Relaxed structures: TiN(001) on TiO2(001) (anatase structure)

The metal film is strained to fit the substrate, and the learned potential PET-MAD placed it. DFT then relaxed the substrate's upper half and the film's two nearest planes, with the rest of the film rigid.

The substrate's slab alone (40 O and 20 Ti atoms), relaxed in r2SCAN+rVV10:
60
Lattice="3.7757 7.5513 0 -7.5513 3.7757 0 0 0 27.79" pbc="T T F"
O 0.001 1.686 5.5
O -3.775 5.462 5.5
O 0.001 5.462 5.5
O -3.775 9.238 5.5
O 0.001 9.238 5.5
Ti 0.001 0.037 6.056
Ti -3.775 3.813 6.056
Ti 0.001 3.813 6.056
Ti -3.775 7.588 6.056
Ti 0.001 7.588 6.056
O -5.663 3.582 6.418
O -1.887 3.582 6.418
O -5.663 7.357 6.418
O -1.887 7.357 6.418
O 1.888 7.357 6.418
O 0 0.092 7.98
O -3.775 3.867 7.98
O 0 3.867 7.98
O -3.775 7.643 7.98
O 0 7.643 7.98
Ti -5.662 3.743 8.373
Ti -1.887 3.743 8.373
Ti -5.662 7.518 8.373
Ti -1.887 7.518 8.373
Ti 1.889 7.518 8.373
O -1.888 1.888 8.784
O -5.663 5.663 8.784
O -1.888 5.664 8.784
O 1.888 5.663 8.784
O -1.888 9.439 8.784
O -5.558 3.791 10.369
O -1.945 3.772 10.369
O 1.823 3.784 10.35
O -1.796 7.546 10.352
O 1.827 7.537 10.354
Ti -1.954 1.855 10.801
Ti -5.664 5.639 10.75
Ti -1.886 5.63 10.753
Ti 1.884 5.648 10.77
Ti -1.799 9.412 10.785
O -3.775 6.012 11.109
O -3.771 9.567 11.126
O -3.754 1.904 11.195
O 0.035 1.913 11.191
O -0.047 5.637 11.208
O -1.854 1.582 12.717
O 1.889 5.516 12.704
O -1.896 9.219 12.691
O -2.019 5.389 12.753
O -5.554 5.479 12.767
Ti -3.778 6.062 12.982
Ti -3.744 9.558 13.024
Ti -0.009 1.796 13.083
Ti -0.02 5.389 13.113
Ti -0.002 8.877 13.301
O -3.78 7.655 13.648
O -3.707 11.239 13.64
O 0.007 3.529 13.666
O -0.073 7 13.852
O -3.762 2.389 14.528

The substrate's slab alone (40 O and 20 Ti atoms), relaxed in r2SCAN+rVV10:
60
Lattice="3.7757 7.5513 0 -7.5513 3.7757 0 0 0 27.79" pbc="T T F"
O 0.001 1.686 5.5
O -3.775 5.462 5.5
O 0.001 5.462 5.5
O -3.775 9.238 5.5
O 0.001 9.238 5.5
Ti 0.001 0.037 6.056
Ti -3.775 3.813 6.056
Ti 0.001 3.813 6.056
Ti -3.775 7.588 6.056
Ti 0.001 7.588 6.056
O -5.663 3.582 6.418
O -1.887 3.582 6.418
O -5.663 7.357 6.418
O -1.887 7.357 6.418
O 1.888 7.357 6.418
O 0 0.092 7.98
O -3.775 3.867 7.98
O 0 3.867 7.98
O -3.775 7.643 7.98
O 0 7.643 7.98
Ti -5.662 3.743 8.373
Ti -1.887 3.743 8.373
Ti -5.662 7.518 8.373
Ti -1.887 7.518 8.373
Ti 1.889 7.518 8.373
O -1.888 1.888 8.784
O -5.663 5.663 8.784
O -1.888 5.664 8.784
O 1.888 5.663 8.784
O -1.888 9.439 8.784
O -5.663 3.776 10.367
O -1.888 3.776 10.367
O 1.888 3.776 10.367
O -1.888 7.551 10.367
O 1.888 7.551 10.367
Ti -1.888 1.854 10.777
Ti -5.663 5.63 10.777
Ti -1.888 5.63 10.777
Ti 1.888 5.63 10.777
Ti -1.888 9.406 10.777
O -3.776 1.979 11.169
O 0 1.979 11.169
O -3.776 5.755 11.169
O 0 5.755 11.169
O -3.776 9.531 11.169
O -1.887 1.693 12.731
O -5.663 5.468 12.731
O -1.887 5.468 12.731
O 1.888 5.468 12.731
O -1.888 9.244 12.731
Ti -3.775 1.923 13.093
Ti 0 1.923 13.093
Ti -3.775 5.699 13.093
Ti 0 5.699 13.093
Ti -3.775 9.474 13.093
O -3.775 3.572 13.649
O 0.001 3.572 13.649
O -3.775 7.348 13.649
O 0.001 7.348 13.649
O -3.775 11.124 13.649

The strained film alone (32 N and 32 Ti atoms), relaxed in r2SCAN+rVV10:
64
Lattice="3.7757 7.5513 0 -7.5513 3.7757 0 0 0 27.79" pbc="T T F"
N -1.659 1.452 15.88
N 1.173 2.396 15.88
N -5.435 3.34 15.88
N -2.603 4.284 15.88
N 0.229 5.228 15.88
N 3.061 6.171 15.88
N -3.547 7.115 15.88
N -0.715 8.059 15.88
Ti 0.229 0.508 16.037
Ti -3.547 2.396 16.037
Ti -0.715 3.34 16.037
Ti 2.117 4.284 16.037
Ti -4.491 5.227 16.037
Ti -1.659 6.171 16.037
Ti 1.173 7.115 16.037
Ti -2.603 9.003 16.037
N 0.229 0.508 18.026
N -3.547 2.396 18.026
N -0.715 3.34 18.026
N 2.117 4.284 18.026
N -4.491 5.228 18.026
N -1.659 6.172 18.026
N 1.173 7.115 18.026
N -2.603 9.003 18.026
Ti -1.659 1.452 18.05
Ti 1.173 2.396 18.05
Ti -5.435 3.34 18.05
Ti -2.603 4.284 18.05
Ti 0.229 5.228 18.05
Ti 3.061 6.172 18.05
Ti -3.547 7.115 18.05
Ti -0.715 8.059 18.05
Ti 0.228 0.508 20.151
N -1.66 1.452 20.151
Ti -3.548 2.395 20.151
N 1.172 2.395 20.151
N -5.436 3.339 20.151
Ti -0.716 3.339 20.151
N -2.604 4.283 20.151
Ti 2.116 4.283 20.151
Ti -4.492 5.227 20.151
N 0.228 5.227 20.151
Ti -1.66 6.171 20.151
N 3.06 6.171 20.151
N -3.548 7.115 20.151
Ti 1.172 7.115 20.151
N -0.716 8.059 20.151
Ti -2.604 9.003 20.151
N 0.228 0.508 22.263
Ti -1.66 1.452 22.263
N -3.548 2.395 22.263
Ti 1.172 2.395 22.263
Ti -5.436 3.339 22.263
N -0.716 3.339 22.263
Ti -2.604 4.283 22.263
N 2.116 4.283 22.263
N -4.492 5.227 22.263
Ti 0.228 5.227 22.263
N -1.66 6.171 22.263
Ti 3.06 6.171 22.263
Ti -3.548 7.115 22.263
N 1.172 7.115 22.263
Ti -0.716 8.059 22.263
N -2.604 9.003 22.263
